Relaxed structures from a DFT study of W in place of Hf at the 180° domain wall on (010) in polar orthorhombic (Pca21) HfO2

They can include metastable forms and reference structures, such as a clean host or a free molecule. Learned potentials proposed many of the starting structures, and made any amorphous part.

The defect with the wall at one place (Hf71O144W, charge +2), relaxed in r2SCAN+rVV10:
216
Lattice="5.0433 5.2312 0 -5.0433 5.2312 0 -0.0006 0.0002 45.3435" pbc="T T T"
O -1.284 1.555 0.012
O 1.221 3.782 0.013
O -3.8 6.316 -0.002
O 1.243 6.316 -0.002
O -1.284 6.786 0.012
O 1.221 9.014 0.013
Hf 0.053 2.526 1.229
Hf -2.482 5.321 1.223
Hf 2.561 5.321 1.223
Hf 0.053 7.757 1.229
O 1.765 1.876 2.245
O -0.752 5.945 2.237
O 4.291 5.945 2.237
O 1.765 7.107 2.245
O -0.838 3.362 2.837
O -3.357 4.46 2.835
O 1.687 4.46 2.835
O -0.838 8.594 2.837
Hf -2.567 2.757 3.89
Hf 2.476 2.757 3.89
Hf -0.046 5.065 3.884
Hf -0.046 10.296 3.884
O -1.3 1.391 4.877
O -3.821 6.423 4.877
O 1.222 6.423 4.877
O -1.301 6.623 4.877
O 1.229 3.813 5.257
O -1.291 4 5.256
O 3.752 4 5.256
O 1.229 9.045 5.257
Hf -0.037 2.432 6.223
Hf -2.56 5.376 6.225
Hf 2.483 5.376 6.225
Hf -0.037 7.663 6.223
O 1.782 1.9 7.223
O -0.739 5.903 7.222
O 4.305 5.903 7.222
O 1.782 7.131 7.222
O -0.738 3.278 7.943
O -3.257 4.521 7.944
O 1.786 4.521 7.943
O -0.738 8.509 7.943
Hf -2.568 2.76 8.901
Hf 2.475 2.761 8.901
Hf -0.047 5.033 8.899
Hf -0.047 10.265 8.899
O -3.841 6.432 9.891
O 1.202 6.432 9.89
O -1.321 6.587 9.891
O 3.723 6.587 9.891
O 1.222 3.812 10.3
O -1.299 3.975 10.3
O 3.744 3.976 10.3
O 1.222 9.043 10.3
Hf -0.052 2.415 11.224
Hf -2.574 5.367 11.226
Hf 2.468 5.367 11.226
Hf -0.052 7.645 11.224
O 1.772 1.885 12.245
O -0.746 5.89 12.242
O 4.294 5.893 12.245
O 1.772 7.116 12.244
O -0.726 3.257 12.973
O -3.247 4.513 12.972
O 1.797 4.516 12.973
O -0.729 8.488 12.972
Hf -2.562 2.747 13.904
Hf 2.479 2.748 13.905
Hf -0.043 5.02 13.903
Hf -0.043 10.248 13.9
O -3.846 6.415 14.917
O 1.2 6.419 14.919
O -1.324 6.575 14.913
O 3.722 6.573 14.925
O 1.232 3.793 15.324
O -1.288 3.964 15.325
O 3.757 3.969 15.33
O 1.233 9.022 15.321
Hf -0.048 2.402 16.23
Hf -2.575 5.346 16.23
Hf 2.471 5.356 16.235
Hf -0.049 7.637 16.231
O 1.762 1.856 17.272
O -0.769 5.891 17.266
O 4.265 5.903 17.317
O 1.753 7.089 17.289
O -0.714 3.241 17.991
O -3.24 4.485 17.991
O 1.805 4.492 17.983
O -0.721 8.478 17.998
Hf -2.524 2.721 18.92
Hf 2.501 2.726 18.897
Hf -0.026 5.018 18.885
Hf -0.015 10.231 18.925
O -3.832 6.39 19.942
O 1.209 6.376 19.95
O -1.31 6.585 19.959
O -1.303 1.365 20.09
O 1.257 3.762 20.31
O -1.25 4.011 20.315
O 1.271 8.97 20.332
O 3.794 3.991 20.381
Hf -2.562 5.344 21.229
Hf -0.013 2.474 21.285
Hf 2.434 5.313 21.256
Hf -0.026 7.612 21.269
O 1.685 1.78 22.324
O -0.893 5.933 22.386
O 1.69 6.984 22.368
O 4.227 5.845 22.607
O -0.864 3.225 22.945
O -3.462 4.406 22.915
O 1.688 4.394 22.896
O -0.744 8.472 22.998
Hf 2.469 2.693 23.924
Hf -0.013 5.003 23.941
W 0.046 10.126 23.905
Hf 2.482 7.848 24.028
O -4.056 6.108 24.922
O 3.685 4.326 25.072
O 1.088 6.255 25.107
O 1.035 8.782 25.141
O 1.106 3.529 25.195
O -1.47 4.242 25.171
O -1.555 6.819 25.288
O -1.508 1.617 25.403
Hf -2.71 5.269 26.502
Hf 2.345 5.3 26.487
Hf -0.248 7.892 26.529
Hf -0.277 2.787 26.558
O 3.212 3.583 27.448
O 0.664 9.681 27.425
O 0.694 4.482 27.474
O -1.847 3.636 27.555
O 1.031 1.729 27.736
O -1.506 6.264 27.846
O 1.014 6.992 27.835
O 3.495 6.261 27.913
Hf -0.035 0.179 29.07
Hf -0.034 5.427 29.107
Hf -2.56 7.787 29.07
Hf 2.49 7.769 29.137
O 1.168 3.83 30.041
O 3.691 4.135 30.034
O 1.163 9.064 30.046
O -1.345 4.144 30.079
O -3.811 6.482 30.314
O -1.288 1.48 30.409
O 1.227 6.483 30.377
O -1.3 6.734 30.362
Hf -0.07 2.845 31.471
Hf -2.602 5.144 31.466
Hf 2.464 5.13 31.468
Hf -0.075 8.067 31.468
O -1.881 3.376 32.396
O 3.166 3.37 32.388
O -4.407 4.605 32.381
O 0.653 4.602 32.391
O 0.711 1.946 33.067
O -1.815 6.013 33.073
O 3.218 6.007 33.088
O 0.697 7.192 33.081
Hf -0.03 0.219 34.14
Hf -0.027 5.451 34.138
Hf -2.548 7.738 34.139
Hf 2.493 7.74 34.139
O 1.208 3.884 35.05
O 1.207 9.119 35.05
O -1.312 4.07 35.053
O 3.731 4.067 35.052
O -3.799 6.511 35.448
O -1.277 1.443 35.453
O 1.244 6.51 35.453
O -1.279 6.673 35.451
Hf -0.036 2.836 36.471
Hf -2.559 5.111 36.468
Hf 2.485 5.111 36.468
Hf -0.036 8.066 36.471
O -1.867 3.349 37.407
O 3.177 3.348 37.407
O -4.387 4.594 37.407
O 0.658 4.594 37.408
O 0.673 1.961 38.124
O -1.847 5.976 38.124
O 3.196 5.976 38.124
O 0.672 7.193 38.125
Hf -0.033 0.205 39.146
Hf -0.033 5.437 39.146
Hf -2.554 7.727 39.144
Hf 2.489 7.727 39.144
O 1.213 3.868 40.093
O -1.308 4.059 40.092
O 3.736 4.059 40.092
O 1.213 9.099 40.093
O -1.286 1.446 40.472
O -3.806 6.48 40.473
O 1.237 6.48 40.473
O -1.286 6.677 40.473
Hf -0.024 2.805 41.486
Hf -2.547 5.113 41.48
Hf 2.496 5.113 41.48
Hf -0.024 8.036 41.486
O -1.77 3.399 42.507
O 3.273 3.399 42.507
O -4.289 4.518 42.507
O 0.755 4.518 42.507
O 0.694 1.927 43.116
O -1.823 5.991 43.11
O 3.221 5.991 43.11
O 0.694 7.158 43.116
Hf -0.106 0.113 44.145
Hf 2.427 2.55 44.149
Hf -0.106 5.344 44.145
Hf 2.427 7.781 44.149
O -1.305 4.089 45.326
O 3.738 4.089 45.326

The defect with the wall at one place (Hf71O144W, charge +2), relaxed in r2SCAN+rVV10:
216
Lattice="5.0433 5.2312 0 -5.0433 5.2312 0 -0.0006 0.0002 45.3435" pbc="T T T"
O -1.292 1.544 0.003
O -1.32 4.078 -0.002
O 3.723 4.078 -0.003
O -3.814 6.305 0.005
O 1.229 6.305 0.005
O -1.292 6.776 0.003
Hf 0.035 2.528 1.228
Hf -2.484 5.326 1.229
Hf 2.559 5.326 1.229
Hf 0.035 7.759 1.228
O 1.76 1.896 2.24
O -0.762 5.963 2.241
O 4.281 5.963 2.241
O 1.76 7.127 2.24
O -0.842 3.382 2.835
O -3.364 4.477 2.835
O 1.68 4.477 2.836
O -0.842 8.613 2.835
Hf -2.57 2.775 3.889
Hf 2.473 2.774 3.889
Hf -0.049 5.084 3.89
Hf -0.049 10.315 3.89
O -1.299 1.415 4.877
O -3.82 6.445 4.877
O 1.223 6.444 4.877
O -1.299 6.647 4.877
O 1.229 3.837 5.256
O -1.293 4.023 5.256
O 3.751 4.023 5.256
O 1.229 9.068 5.256
Hf -0.035 2.458 6.228
Hf -2.557 5.403 6.227
Hf 2.487 5.403 6.227
Hf -0.035 7.689 6.228
O 1.788 1.931 7.223
O -0.734 5.932 7.223
O 4.309 5.932 7.223
O 1.788 7.162 7.223
O -0.73 3.311 7.944
O -3.252 4.552 7.944
O 1.792 4.552 7.944
O -0.73 8.543 7.944
Hf -2.559 2.795 8.904
Hf 2.484 2.795 8.904
Hf -0.037 5.069 8.904
Hf -0.037 10.301 8.904
O -1.306 1.395 9.893
O -3.828 6.47 9.893
O 1.215 6.47 9.892
O -1.307 6.627 9.892
O 1.234 3.851 10.301
O -1.288 4.014 10.301
O 3.755 4.015 10.301
O 1.234 9.082 10.301
Hf -0.038 2.457 11.231
Hf -2.559 5.41 11.23
Hf 2.483 5.41 11.23
Hf -0.038 7.688 11.231
O 1.791 1.932 12.247
O -0.729 5.935 12.245
O 4.311 5.937 12.247
O 1.791 7.164 12.246
O -0.706 3.307 12.976
O -3.229 4.561 12.975
O 1.815 4.563 12.976
O -0.709 8.539 12.975
Hf -2.541 2.798 13.908
Hf 2.5 2.8 13.91
Hf -0.02 5.072 13.911
Hf -0.022 10.301 13.908
O -1.296 1.397 14.926
O -3.822 6.471 14.92
O 1.224 6.474 14.923
O -1.298 6.631 14.916
O 1.256 3.851 15.329
O -1.266 4.02 15.328
O 3.779 4.023 15.333
O 1.256 9.081 15.324
Hf -0.023 2.46 16.238
Hf -2.548 5.408 16.233
Hf 2.499 5.415 16.243
Hf -0.022 7.696 16.238
O 1.797 1.923 17.276
O -0.735 5.951 17.268
O 4.307 5.957 17.309
O 1.793 7.159 17.287
O -0.681 3.308 17.997
O -3.209 4.554 17.995
O 1.838 4.56 17.993
O -0.683 8.543 18.006
Hf -2.499 2.798 18.924
Hf 2.536 2.791 18.905
Hf 0 5.088 18.897
Hf 0.018 10.304 18.933
O 1.243 6.461 19.943
O -3.789 6.459 19.954
O -1.27 6.652 19.958
O -1.262 1.423 20.053
O 1.286 3.849 20.32
O -1.224 4.069 20.323
O 1.303 9.065 20.347
O 3.821 4.046 20.384
Hf 2.48 5.389 21.245
Hf 0.03 2.53 21.262
Hf -2.518 5.415 21.268
Hf 0.019 7.694 21.263
O 1.812 1.937 22.284
O 1.829 7.136 22.298
O -0.749 5.998 22.351
O 4.413 5.88 22.477
O -0.776 3.338 22.933
O 1.801 4.524 22.945
O -3.367 4.577 23.006
O -0.608 8.611 23.038
Hf 2.569 2.778 23.919
Hf -2.526 2.747 23.977
Hf 0.017 5.062 23.972
W 0.01 10.31 23.989
O -1.187 1.403 24.893
O -3.827 6.272 24.891
O 1.288 6.376 24.98
O -1.281 6.701 25.004
O 3.834 4.188 25.189
O 1.3 3.708 25.28
O -1.274 4.038 25.299
O 1.196 9.011 25.258
Hf -0.039 2.481 26.386
Hf -2.537 5.329 26.391
Hf 2.482 5.337 26.405
Hf -0.014 7.67 26.388
O 1.674 1.81 27.323
O -0.845 5.978 27.386
O 4.189 6.003 27.358
O 1.683 7.046 27.37
O -0.949 8.635 27.831
O -0.893 3.365 27.922
O -3.422 4.415 27.898
O 1.601 4.429 27.908
Hf 2.464 2.68 29.019
Hf -0.044 10.351 29.023
Hf -2.562 2.68 29.053
Hf -0.051 5.119 29.057
O -1.236 1.491 30.135
O -3.749 6.301 30.078
O 1.286 6.31 30.118
O -1.235 6.739 30.101
O 1.078 3.625 30.2
O -1.453 4.174 30.207
O 3.597 4.165 30.169
O 1.071 8.863 30.191
Hf -0.231 2.693 31.509
Hf -2.756 5.144 31.497
Hf 2.319 5.131 31.486
Hf -0.225 7.908 31.493
O -1.886 3.405 32.481
O 3.164 3.397 32.465
O 0.646 4.44 32.466
O 0.628 9.667 32.462
O 0.863 1.743 32.913
O -1.665 6.085 32.916
O 3.373 6.086 32.926
O 0.847 6.991 32.936
Hf -0.075 0.139 34.119
Hf -0.071 5.372 34.116
Hf -2.593 7.693 34.117
Hf 2.445 7.692 34.125
O 1.147 3.785 35.062
O -1.375 4.05 35.067
O 3.667 4.047 35.063
O 1.145 9.019 35.065
O -1.332 1.406 35.415
O -3.855 6.428 35.409
O 1.188 6.426 35.418
O -1.333 6.64 35.411
Hf -0.094 2.774 36.472
Hf -2.616 5.064 36.472
Hf 2.428 5.062 36.474
Hf -0.094 8.003 36.473
O -1.903 3.305 37.414
O 3.141 3.304 37.413
O 0.62 4.531 37.414
O 0.618 9.763 37.413
O 0.656 1.899 38.105
O -1.865 5.938 38.106
O 3.176 5.937 38.107
O 0.655 7.132 38.108
Hf -0.067 0.156 39.144
Hf -0.066 5.388 39.144
Hf -2.588 7.682 39.144
Hf 2.455 7.683 39.144
O 1.179 3.82 40.092
O -1.343 4.02 40.092
O 3.7 4.019 40.092
O 1.179 9.052 40.092
O -1.316 1.406 40.467
O -3.838 6.434 40.466
O 1.206 6.434 40.467
O -1.316 6.637 40.467
Hf -0.054 2.764 41.485
Hf -2.576 5.077 41.486
Hf 2.468 5.077 41.486
Hf -0.054 7.995 41.485
O -1.794 3.362 42.506
O -4.316 4.479 42.506
O 0.728 4.479 42.506
O -1.794 8.594 42.506
O 0.682 1.887 43.109
O -1.841 5.954 43.11
O 3.203 5.954 43.11
O 0.682 7.118 43.109
Hf 2.405 2.526 44.149
Hf -0.115 5.32 44.15
Hf 4.929 5.32 44.15
Hf 2.405 7.757 44.149
O 1.2 3.772 45.335
O 1.2 9.003 45.335
